Relaxed structures from a DFT study of an adlayer of Me-amd on Al-terminated RuAl(100)

They can include metastable forms and reference structures, such as a clean host or a free molecule. Learned potentials proposed many of the starting structures, and made any amorphous part.

A slab (Al48C20H45N10Ru36), relaxed in rev-vdW-DF2 with the first 48 atoms held:
159
Lattice="10.7907 0 0 -4.1503 9.9606 0 0 0 27.5" pbc="T T F"
Al 0 0 6
Al 4.15 0.83 6
Al 8.3 1.66 6
Al 1.66 2.49 6
Al 5.81 3.32 6
Al -0.83 4.15 6
Al 3.32 4.98 6
Al 7.471 5.81 6
Al 0.83 6.64 6
Al 4.98 7.471 6
Al -1.66 8.3 6
Al 2.49 9.131 6
Ru 2.075 0.415 7.496
Ru 6.225 1.245 7.496
Ru -0.415 2.075 7.496
Ru 3.735 2.905 7.496
Ru 7.886 3.735 7.496
Ru 1.245 4.565 7.496
Ru 5.395 5.395 7.496
Ru -1.245 6.225 7.496
Ru 2.905 7.056 7.496
Ru 7.055 7.886 7.496
Ru 0.415 8.716 7.496
Ru 4.565 9.546 7.496
Al 0 0 8.993
Al 4.15 0.83 8.993
Al 8.3 1.66 8.993
Al 1.66 2.49 8.993
Al 5.81 3.32 8.993
Al -0.83 4.15 8.993
Al 3.32 4.98 8.993
Al 7.471 5.81 8.993
Al 0.83 6.64 8.993
Al 4.98 7.471 8.993
Al -1.66 8.3 8.993
Al 2.49 9.131 8.993
Ru 2.075 0.415 10.489
Ru 6.225 1.245 10.489
Ru -0.415 2.075 10.489
Ru 3.735 2.905 10.489
Ru 7.886 3.735 10.489
Ru 1.245 4.565 10.489
Ru 5.395 5.395 10.489
Ru -1.245 6.225 10.489
Ru 2.905 7.056 10.489
Ru 7.055 7.886 10.489
Ru 0.415 8.716 10.489
Ru 4.565 9.546 10.489
Al -0.845 4.166 11.948
Al 4.143 0.812 12.002
Al 8.26 1.623 11.983
Al 1.681 2.496 11.979
Al 5.809 3.293 11.965
Al 3.326 4.978 11.955
Al 7.5 5.823 11.982
Al 0.852 6.689 12.001
Al 5.001 7.464 11.986
Al -1.648 8.302 11.977
Al 2.468 9.153 12.024
Al 6.621 9.949 11.971
Ru 2.05 0.396 13.502
Ru -0.422 2.037 13.46
Ru 3.786 2.89 13.531
Ru 7.83 3.726 13.494
Ru 1.244 4.613 13.482
Ru 5.426 5.346 13.496
Ru 2.968 7.082 13.516
Ru 7.076 7.909 13.484
Ru 6.125 1.254 13.619
Ru -1.181 6.308 13.572
Ru 0.343 8.733 13.638
Ru 4.579 9.486 13.601
Al -0.857 4.144 14.622
Al 8.28 1.653 14.713
Al 3.338 4.974 14.697
Al 1.642 2.511 14.777
Al 7.495 5.84 14.803
Al 2.446 9.105 14.89
Al 0.985 6.668 15.006
Al 5.144 7.37 14.986
Al -1.766 8.345 15.046
Al -4.128 9.944 14.967
Al 3.922 0.914 15.086
Al 5.857 3.308 15.138
H 0.185 4.28 16.639
N 1.414 2.621 16.673
H -0.668 2.742 16.741
H -1.262 5.387 16.749
N 7.514 5.747 16.708
H 4.461 5.192 16.817
N 2.204 9.04 16.803
H 3.495 3.698 16.887
H 8.491 3.919 16.899
N 5.62 7.043 16.923
N -3.976 9.845 16.934
H 7.762 0.572 16.973
N 1.539 6.844 16.979
N -2.096 8.458 17.011
H 6.123 1.138 17.085
H 9.361 1.203 17.118
N 3.259 1.299 17.085
C 0.214 3.282 17.1
N 5.574 3.447 17.185
C 8.617 4.967 17.197
H -0.574 7.08 17.249
C 4.352 4.219 17.33
H 1.836 4.825 17.316
C 6.784 0.323 17.389
H 4.137 8.393 17.368
C 2.255 2.051 17.536
C 6.588 6.292 17.474
C 1.849 8.015 17.558
C -3.063 9.149 17.619
H 0.313 9.693 17.613
C 10.017 0.607 17.756
C 1.57 5.716 17.889
C -1.265 7.638 17.877
C 4.666 7.58 17.858
C 3.982 0.572 18.107
H 0.108 3.431 18.182
H 3.93 6.817 18.162
N 7.474 2.739 18.348
H -2.034 4.969 18.286
H -0.285 1.299 18.45
C 6.225 3.124 18.351
H 4.097 4.464 18.367
H 0.607 5.54 18.406
H 5.219 9.919 18.359
H 6.888 0.298 18.479
H -1.85 6.929 18.471
H 4.746 1.179 18.602
H -0.662 8.223 18.579
H 2.342 5.826 18.668
H 5.118 7.972 18.781
H 3.325 0.159 18.882
C 2.105 2.402 19.012
C 6.573 6.062 18.968
H 2.258 3.485 19.126
C 1.819 8.151 19.078
C -3.139 9.191 19.138
H 7.259 5.264 19.256
H 5.565 5.778 19.294
H 1.103 2.195 19.406
H 1.432 9.129 19.379
H 1.254 0.233 19.505
H 9.216 2.494 19.458
H 6.839 6.961 19.533
H 1.18 7.389 19.535
H 2.822 8.056 19.521
H 6.635 8.991 19.495
C 8.125 2.469 19.604
H -2.458 8.492 19.626
H 2.827 1.894 19.653
C 5.501 3.129 19.703
H 4.421 3.256 19.651
H 7.892 1.462 20.024
H 5.696 2.17 20.208
H 7.9 3.196 20.411
H 5.896 3.905 20.374

A slab (Al48C20H45N10Ru36), relaxed in rev-vdW-DF2 with the first 48 atoms held:
159
Lattice="10.7907 0 0 -4.1503 9.9606 0 0 0 27.5" pbc="T T F"
Al 0 0 6
Al 4.15 0.83 6
Al 8.3 1.66 6
Al 1.66 2.49 6
Al 5.81 3.32 6
Al -0.83 4.15 6
Al 3.32 4.98 6
Al 7.471 5.81 6
Al 0.83 6.64 6
Al 4.98 7.471 6
Al -1.66 8.3 6
Al 2.49 9.131 6
Ru 2.075 0.415 7.496
Ru 6.225 1.245 7.496
Ru -0.415 2.075 7.496
Ru 3.735 2.905 7.496
Ru 7.886 3.735 7.496
Ru 1.245 4.565 7.496
Ru 5.395 5.395 7.496
Ru -1.245 6.225 7.496
Ru 2.905 7.056 7.496
Ru 7.055 7.886 7.496
Ru 0.415 8.716 7.496
Ru 4.565 9.546 7.496
Al 0 0 8.993
Al 4.15 0.83 8.993
Al 8.3 1.66 8.993
Al 1.66 2.49 8.993
Al 5.81 3.32 8.993
Al -0.83 4.15 8.993
Al 3.32 4.98 8.993
Al 7.471 5.81 8.993
Al 0.83 6.64 8.993
Al 4.98 7.471 8.993
Al -1.66 8.3 8.993
Al 2.49 9.131 8.993
Ru 2.075 0.415 10.489
Ru 6.225 1.245 10.489
Ru -0.415 2.075 10.489
Ru 3.735 2.905 10.489
Ru 7.886 3.735 10.489
Ru 1.245 4.565 10.489
Ru 5.395 5.395 10.489
Ru -1.245 6.225 10.489
Ru 2.905 7.056 10.489
Ru 7.055 7.886 10.489
Ru 0.415 8.716 10.489
Ru 4.565 9.546 10.489
Al -1.645 8.285 11.948
Al 4.191 0.867 11.983
Al 8.308 1.678 12.002
Al 1.68 2.502 11.972
Al 5.833 3.298 12.024
Al -0.842 4.148 11.977
Al 3.3 4.987 11.987
Al 7.448 5.762 12.001
Al 0.801 6.627 11.983
Al 4.975 7.473 11.955
Al 2.492 9.158 11.966
Al 6.619 9.955 11.979
Ru 2.083 0.454 13.461
Ru -0.389 2.094 13.503
Ru 1.224 4.542 13.485
Ru 5.332 5.369 13.517
Ru 2.874 7.105 13.496
Ru 7.057 7.838 13.484
Ru 0.47 8.725 13.495
Ru 4.515 9.561 13.532
Ru 6.326 1.237 13.619
Ru 3.722 2.966 13.602
Ru 7.958 3.718 13.639
Ru -1.309 6.143 13.573
Al -1.633 8.307 14.623
Al 4.171 0.837 14.714
Al 4.963 7.477 14.698
Al 0.805 6.612 14.805
Al -4.132 9.939 14.778
Al 5.856 3.345 14.892
Al 1.638 2.507 14.969
Al -0.724 4.105 15.049
Al 3.156 5.082 14.988
Al 7.315 5.783 15.008
Al 8.529 1.576 15.086
Al 2.443 9.143 15.138
H -2.674 8.17 16.641
N 0.785 6.705 16.71
H -1.822 9.708 16.743
N -3.904 9.828 16.675
N 6.095 3.408 16.806
H -1.23 7.06 16.754
H 3.838 7.259 16.819
N 1.486 2.607 16.937
N 2.68 5.409 16.926
H -0.196 8.53 16.898
H 4.805 8.753 16.885
H 4.689 1.914 16.976
N -0.394 3.994 17.014
N 6.761 5.604 16.982
N 9.193 1.192 17.086
H 3.088 1.286 17.118
H 6.329 1.351 17.084
C -2.704 9.167 17.103
C -0.319 7.483 17.2
N 2.726 9.005 17.186
H -1.918 5.37 17.255
H 6.464 7.624 17.321
C 3.948 8.233 17.33
C 5.668 2.164 17.39
H 4.165 4.06 17.371
C 10.196 0.439 17.537
C 1.711 6.159 17.477
H 7.989 2.758 17.613
C 0.573 3.303 17.622
C 6.452 4.433 17.561
C 2.433 1.883 17.757
C -1.225 4.813 17.881
C 3.633 4.871 17.862
C 6.73 6.732 17.892
C 8.47 1.919 18.107
H 4.369 5.634 18.167
H -2.599 9.019 18.184
H -0.457 7.484 18.289
N 0.824 9.708 18.35
H 3.082 2.53 18.36
H 7.694 6.908 18.409
H 4.205 7.99 18.367
C 2.074 9.325 18.352
H 1.944 1.191 18.451
H 5.566 2.187 18.48
H -0.64 5.524 18.475
H 7.706 1.312 18.603
H 8.965 4.227 18.584
H 5.96 6.621 18.672
H 3.18 4.477 18.784
H 9.127 2.333 18.882
C 10.345 0.088 19.014
C 1.725 6.389 18.971
C 0.65 3.26 19.141
C 6.483 4.296 19.08
H 6.044 8.966 19.129
H 2.733 6.676 19.297
H 1.037 7.184 19.261
H 0.557 0.296 19.408
H 6.87 3.318 19.381
H 0.405 2.258 19.507
H 1.668 3.458 19.498
H 5.479 4.39 19.525
H 7.122 5.058 19.538
H 1.464 5.488 19.536
H -0.917 9.96 19.46
C 4.324 0.019 19.606
H -0.029 3.96 19.63
H 9.623 0.596 19.654
H 3.877 9.192 19.656
C 2.797 9.322 19.705
H 4.562 1.023 20.029
H 6.752 0.322 20.207
H 2.398 8.548 20.377
H 0.396 9.249 20.411

A slab (Al48C20H45N10Ru36), relaxed in rev-vdW-DF2 with the first 48 atoms held:
159
Lattice="10.7907 0 0 -4.1503 9.9606 0 0 0 27.5" pbc="T T F"
Al 0 0 6
Al 4.15 0.83 6
Al 8.3 1.66 6
Al 1.66 2.49 6
Al 5.81 3.32 6
Al -0.83 4.15 6
Al 3.32 4.98 6
Al 7.471 5.81 6
Al 0.83 6.64 6
Al 4.98 7.471 6
Al -1.66 8.3 6
Al 2.49 9.131 6
Ru 2.075 0.415 7.496
Ru 6.225 1.245 7.496
Ru -0.415 2.075 7.496
Ru 3.735 2.905 7.496
Ru 7.886 3.735 7.496
Ru 1.245 4.565 7.496
Ru 5.395 5.395 7.496
Ru -1.245 6.225 7.496
Ru 2.905 7.056 7.496
Ru 7.055 7.886 7.496
Ru 0.415 8.716 7.496
Ru 4.565 9.546 7.496
Al 0 0 8.993
Al 4.15 0.83 8.993
Al 8.3 1.66 8.993
Al 1.66 2.49 8.993
Al 5.81 3.32 8.993
Al -0.83 4.15 8.993
Al 3.32 4.98 8.993
Al 7.471 5.81 8.993
Al 0.83 6.64 8.993
Al 4.98 7.471 8.993
Al -1.66 8.3 8.993
Al 2.49 9.131 8.993
Ru 2.075 0.415 10.489
Ru 6.225 1.245 10.489
Ru -0.415 2.075 10.489
Ru 3.735 2.905 10.489
Ru 7.886 3.735 10.489
Ru 1.245 4.565 10.489
Ru 5.395 5.395 10.489
Ru -1.245 6.225 10.489
Ru 2.905 7.056 10.489
Ru 7.055 7.886 10.489
Ru 0.415 8.716 10.489
Ru 4.565 9.546 10.489
Al -1.644 8.285 11.948
Al 4.192 0.867 11.983
Al 8.309 1.678 12.002
Al 1.681 2.502 11.971
Al 5.834 3.298 12.024
Al -0.841 4.149 11.977
Al 3.301 4.987 11.986
Al 7.45 5.762 12.001
Al 0.802 6.628 11.983
Al 4.976 7.473 11.955
Al 2.493 9.158 11.965
Al 6.62 9.955 11.979
Ru 2.085 0.453 13.459
Ru -0.387 2.095 13.502
Ru 1.227 4.542 13.484
Ru 5.335 5.37 13.516
Ru 2.876 7.105 13.496
Ru 7.059 7.838 13.482
Ru 0.473 8.725 13.496
Ru 4.517 9.561 13.532
Ru 6.328 1.237 13.619
Ru 3.724 2.965 13.6
Ru 7.96 3.717 13.638
Ru -1.306 6.143 13.574
Al -1.631 8.306 14.621
Al 4.173 0.837 14.712
Al 4.966 7.477 14.697
Al 0.809 6.611 14.805
Al -4.129 9.94 14.777
Al 5.858 3.346 14.891
Al 1.641 2.506 14.966
Al -0.72 4.105 15.048
Al 3.16 5.081 14.986
Al 7.319 5.782 15.006
Al 8.533 1.576 15.086
Al 2.448 9.144 15.139
H -2.667 8.172 16.638
N 0.796 6.707 16.71
H -1.814 9.711 16.739
N -3.897 9.83 16.673
N 6.105 3.409 16.803
H -1.216 7.074 16.754
H 3.848 7.259 16.811
N 1.495 2.605 16.934
N 2.689 5.408 16.923
H -0.174 8.539 16.905
H 4.818 8.752 16.884
H 4.706 1.908 16.97
N -0.385 3.994 17.012
N 6.772 5.605 16.98
N 9.2 1.193 17.087
H 3.101 1.289 17.114
H 6.347 1.352 17.092
C -2.696 9.171 17.099
H -1.902 5.378 17.25
C -0.303 7.491 17.202
N 2.739 9.004 17.187
H 6.476 7.624 17.317
C 3.961 8.231 17.326
C 5.68 2.165 17.39
H 4.173 4.058 17.366
C 10.205 0.441 17.536
C 1.723 6.161 17.475
H 8.002 2.764 17.616
C 0.583 3.303 17.619
C 6.463 4.434 17.558
C 2.446 1.885 17.753
C -1.211 4.817 17.878
C 3.645 4.872 17.856
C 6.742 6.733 17.889
C 8.483 1.924 18.11
H 4.382 5.635 18.157
H -2.589 9.021 18.18
H -0.442 7.487 18.291
H 1.961 1.191 18.449
H 3.094 2.535 18.354
H 7.707 6.909 18.404
H 4.217 7.98 18.362
C 2.094 9.327 18.356
N 0.845 9.715 18.361
H 5.57 2.192 18.479
H -0.623 5.526 18.471
H 7.719 1.321 18.61
H 8.975 4.236 18.581
H 5.972 6.623 18.669
H 3.196 4.481 18.781
H 9.144 2.338 18.881
C 10.359 0.093 19.013
C 1.741 6.393 18.969
C 0.663 3.263 19.138
C 6.492 4.298 19.078
H 6.056 8.97 19.128
H 2.751 6.674 19.294
H 1.058 7.192 19.258
H 0.571 0.299 19.404
H 6.878 3.32 19.38
H 3.259 0.007 19.479
H 0.426 2.26 19.506
H 1.681 3.467 19.492
H 5.488 4.394 19.52
H 7.132 5.06 19.536
H 1.475 5.494 19.534
C 4.352 0.028 19.619
H -0.018 3.961 19.627
H 3.903 9.185 19.649
H 9.639 0.601 19.655
C 2.824 9.319 19.706
H 4.591 1.034 20.038
H 6.787 0.319 20.211
H 2.426 8.545 20.378
H 0.427 9.261 20.425

A slab (Al48C20H45N10Ru36), relaxed in rev-vdW-DF2 with the first 48 atoms held:
159
Lattice="10.7907 0 0 -4.1503 9.9606 0 0 0 27.5" pbc="T T F"
Al 0 0 6
Al 4.15 0.83 6
Al 8.3 1.66 6
Al 1.66 2.49 6
Al 5.81 3.32 6
Al -0.83 4.15 6
Al 3.32 4.98 6
Al 7.471 5.81 6
Al 0.83 6.64 6
Al 4.98 7.471 6
Al -1.66 8.3 6
Al 2.49 9.131 6
Ru 2.075 0.415 7.496
Ru 6.225 1.245 7.496
Ru -0.415 2.075 7.496
Ru 3.735 2.905 7.496
Ru 7.886 3.735 7.496
Ru 1.245 4.565 7.496
Ru 5.395 5.395 7.496
Ru -1.245 6.225 7.496
Ru 2.905 7.056 7.496
Ru 7.055 7.886 7.496
Ru 0.415 8.716 7.496
Ru 4.565 9.546 7.496
Al 0 0 8.993
Al 4.15 0.83 8.993
Al 8.3 1.66 8.993
Al 1.66 2.49 8.993
Al 5.81 3.32 8.993
Al -0.83 4.15 8.993
Al 3.32 4.98 8.993
Al 7.471 5.81 8.993
Al 0.83 6.64 8.993
Al 4.98 7.471 8.993
Al -1.66 8.3 8.993
Al 2.49 9.131 8.993
Ru 2.075 0.415 10.489
Ru 6.225 1.245 10.489
Ru -0.415 2.075 10.489
Ru 3.735 2.905 10.489
Ru 7.886 3.735 10.489
Ru 1.245 4.565 10.489
Ru 5.395 5.395 10.489
Ru -1.245 6.225 10.489
Ru 2.905 7.056 10.489
Ru 7.055 7.886 10.489
Ru 0.415 8.716 10.489
Ru 4.565 9.546 10.489
Al 3.324 4.979 11.947
Al 4.178 0.812 12.003
Al 8.27 1.671 12.001
Al 1.652 2.493 11.98
Al 5.814 3.277 11.996
Al -0.849 4.16 11.977
Al 7.503 5.808 11.974
Al 0.803 6.658 12.007
Al 4.998 7.479 11.953
Al -1.617 8.296 11.996
Al 2.468 9.164 12.003
Al 6.619 9.949 11.981
Ru 2.907 7.091 13.44
Ru 2.077 0.406 13.452
Ru -0.424 2.046 13.528
Ru 3.74 2.899 13.493
Ru 7.831 3.779 13.534
Ru 1.235 4.556 13.509
Ru 5.448 5.361 13.497
Ru 7.105 7.847 13.483
Ru 4.537 9.563 13.548
Ru -1.246 6.278 13.599
Ru 6.185 1.209 13.658
Ru 0.436 8.732 13.656
Al -0.867 4.146 14.708
Al 3.335 5.006 14.661
Al 4.995 7.451 14.673
Al 8.27 1.718 14.818
Al -4.072 9.891 14.839
Al 1.633 2.451 14.91
Al 0.942 6.631 14.931
Al 4.003 0.894 14.954
Al 5.827 3.311 15.035
Al -1.668 8.363 15.002
Al 7.431 5.861 15.075
Al 2.519 9.043 15.098
H 3.459 3.733 16.635
H 0.723 4.586 16.72
H 4.296 5.31 16.749
H -1.04 5.637 16.731
N -3.962 9.613 16.737
H 8.895 4.04 16.818
N 1.62 6.428 16.8
N 3.687 1.26 16.858
N 1.618 2.275 16.862
N -1.91 8.558 16.941
H 9.285 0.879 16.971
H 5.742 1.128 16.995
H -0.421 2.692 16.984
N 5.527 3.594 16.952
N 7.691 5.748 17.021
H 5.494 6.998 17
H 4.836 9.11 16.951
C 4.271 4.273 17.146
N 2.616 8.517 17.124
C -1.837 5.07 17.229
H -0.122 7.571 17.279
C 5.541 9.871 17.306
C 4.855 0.784 17.537
C 2.677 1.784 17.528
C 1.189 5.223 17.473
C -2.979 9.124 17.499
H 0.713 9.655 17.507
C 2.229 7.323 17.585
C 0.421 2.486 17.657
H 7.351 0.466 17.797
N 7.434 2.654 17.885
H 2.02 4.64 17.885
C -0.944 7.981 17.866
C 6.288 3.277 18.037
C 5.752 6.822 18.056
H 0.167 1.586 18.221
H 3.967 4.359 18.193
C 7.078 6.13 18.18
C 2.985 9.438 18.207
H -1.609 4.974 18.297
H 0.47 5.426 18.282
H 0.486 3.304 18.388
H 5.537 9.876 18.399
H 4.953 6.232 18.515
H -1.389 7.182 18.48
H 4.956 1.126 18.57
H 5.758 7.785 18.575
H -0.518 8.723 18.562
H 9.112 1.859 18.845
H 3.857 9.095 18.772
H 2.174 9.546 18.942
C 2.71 1.955 19.037
C -3.019 9.194 19.01
C 8.193 2.391 19.099
C 2.384 6.989 19.059
H 2.553 5.92 19.219
H 3.006 2.987 19.279
N 7.625 5.92 19.356
H -3.12 8.191 19.43
H -2.064 9.572 19.385
H -3.81 9.831 19.415
H 3.41 1.284 19.541
H 1.726 1.803 19.485
C 5.788 3.538 19.451
H 3.198 7.532 19.543
H 8.49 3.321 19.62
H 5.075 4.36 19.558
H 1.451 7.243 19.593
H 7.655 1.758 19.836
H 5.314 2.629 19.854
H 6.629 3.774 20.103
H 5.915 6.639 20.5
C 6.967 6.294 20.583
H 7.527 7.095 21.105
H 6.966 5.442 21.287

A slab (Al48C24H54N12Ru36), relaxed in rev-vdW-DF2 with the first 48 atoms held:
174
Lattice="10.7907 0 0 -4.1503 9.9606 0 0 0 27.5" pbc="T T F"
Al 0 0 6
Al 4.15 0.83 6
Al 8.3 1.66 6
Al 1.66 2.49 6
Al 5.81 3.32 6
Al -0.83 4.15 6
Al 3.32 4.98 6
Al 7.471 5.81 6
Al 0.83 6.64 6
Al 4.98 7.471 6
Al -1.66 8.3 6
Al 2.49 9.131 6
Ru 2.075 0.415 7.496
Ru 6.225 1.245 7.496
Ru -0.415 2.075 7.496
Ru 3.735 2.905 7.496
Ru 7.886 3.735 7.496
Ru 1.245 4.565 7.496
Ru 5.395 5.395 7.496
Ru -1.245 6.225 7.496
Ru 2.905 7.056 7.496
Ru 7.055 7.886 7.496
Ru 0.415 8.716 7.496
Ru 4.565 9.546 7.496
Al 0 0 8.993
Al 4.15 0.83 8.993
Al 8.3 1.66 8.993
Al 1.66 2.49 8.993
Al 5.81 3.32 8.993
Al -0.83 4.15 8.993
Al 3.32 4.98 8.993
Al 7.471 5.81 8.993
Al 0.83 6.64 8.993
Al 4.98 7.471 8.993
Al -1.66 8.3 8.993
Al 2.49 9.131 8.993
Ru 2.075 0.415 10.489
Ru 6.225 1.245 10.489
Ru -0.415 2.075 10.489
Ru 3.735 2.905 10.489
Ru 7.886 3.735 10.489
Ru 1.245 4.565 10.489
Ru 5.395 5.395 10.489
Ru -1.245 6.225 10.489
Ru 2.905 7.056 10.489
Ru 7.055 7.886 10.489
Ru 0.415 8.716 10.489
Ru 4.565 9.546 10.489
Al 4.162 0.848 11.975
Al 8.277 1.645 11.964
Al 1.675 2.514 11.991
Al 5.81 3.305 11.961
Al -0.821 4.173 11.989
Al 3.292 4.96 11.973
Al 7.487 5.823 11.984
Al 0.833 6.609 11.961
Al 4.988 7.484 11.982
Al -1.686 8.279 11.963
Al 2.502 9.148 11.977
Al 6.636 9.942 11.961
Ru 2.055 0.369 13.477
Ru -0.456 2.032 13.479
Ru 7.865 3.683 13.506
Ru 5.357 5.341 13.487
Ru 2.879 7.003 13.497
Ru 0.379 8.647 13.474
Ru 6.239 1.307 13.582
Ru 3.797 2.982 13.588
Ru 1.256 4.61 13.614
Ru -1.171 6.307 13.589
Ru 7.068 7.93 13.581
Ru 4.615 9.615 13.562
Al 4.14 0.82 14.677
Al 1.68 2.466 14.703
Al -0.864 4.154 14.73
Al 7.49 5.802 14.674
Al 4.956 7.465 14.712
Al 2.505 9.124 14.661
Al 0.021 0.021 15.065
Al 8.187 1.617 15.132
Al 3.249 4.955 15.133
Al -1.745 8.298 15.108
Al 5.882 3.395 15.153
Al 0.916 6.669 15.161
H -0.489 2.567 16.14
H 0.594 9.087 16.201
H 5.482 5.991 16.293
H 3.774 0.61 16.518
H 4.265 7.331 16.548
H 2.305 1.056 16.65
H 7.592 5.357 16.649
H 2.646 8.593 16.648
H 1.209 2.471 16.714
H -1.548 3.947 16.668
N 0.313 0.523 16.89
C -1.184 2.92 16.922
C 4.649 6.343 16.924
N -1.321 8.719 16.941
C -0.156 9.523 16.868
N 8.51 2.01 17.001
N 6.129 3.857 17.033
N 3.602 5.376 16.991
N 1.199 7.081 17.047
C 1.395 1.43 17.104
H 5.04 1.662 17.088
H 3.656 2.757 17.097
H 0.004 4.93 17.106
H -1.34 6.072 17.173
H 5.828 8.313 17.2
H 4.468 9.435 17.234
C 7.098 4.819 17.494
C 2.186 8.031 17.497
H 1.594 3.953 17.627
H 7.478 7.355 17.611
H 6.583 0.554 17.665
C 4.452 2.332 17.721
C -0.532 5.623 17.762
C 5.31 9.05 17.818
H -0.657 3.005 17.882
H 5.014 6.568 17.934
H 0.238 9.715 17.873
C 10.439 0.175 18.058
C 5.403 3.39 18.113
H 7.898 4.348 18.086
H 6.634 5.565 18.144
C 0.45 6.661 18.13
H 3.001 7.565 18.066
H 1.558 1.581 18.182
H 1.736 8.752 18.18
C 8.028 1.959 18.312
C 3.124 5.256 18.308
C -1.82 8.715 18.255
H 4.014 1.751 18.541
C -2.84 7.665 18.548
C 7.021 0.897 18.604
C 2.093 4.208 18.564
H -0.949 5.059 18.604
H 4.941 8.556 18.725
H 2.534 3.292 18.973
H -2.375 6.779 18.996
H 7.481 0.032 19.099
N -1.332 9.547 19.108
N -0.065 0.705 19.199
N 8.512 2.781 19.183
N 3.604 6.037 19.217
H 7.18 8.008 19.244
H 6.224 1.25 19.264
N 5.622 3.819 19.315
H 1.341 4.546 19.283
N 0.669 7.118 19.323
C 10.092 0.199 20.401
H 8.999 0.327 20.415
C 4.915 3.223 20.431
H 4.961 2.116 20.454
H 3.847 3.488 20.466
H -0.103 5.461 20.465
C -0.048 6.569 20.455
H -1.085 6.934 20.531
C -1.648 9.536 20.51
C 8.147 2.788 20.573
C 3.231 6.01 20.603
H 6.137 9.083 20.575
H 2.107 0.563 20.799
H 7.658 3.749 20.804
H -2.376 8.771 20.838
H 7.47 1.978 20.902
H 2.495 5.238 20.895
H 2.81 6.993 20.873
H -0.717 9.378 21.082
H 9.064 2.731 21.184
H 4.137 5.862 21.213
H -0.298 0.738 21.271
H 5.362 3.581 21.37
H 0.46 6.875 21.382
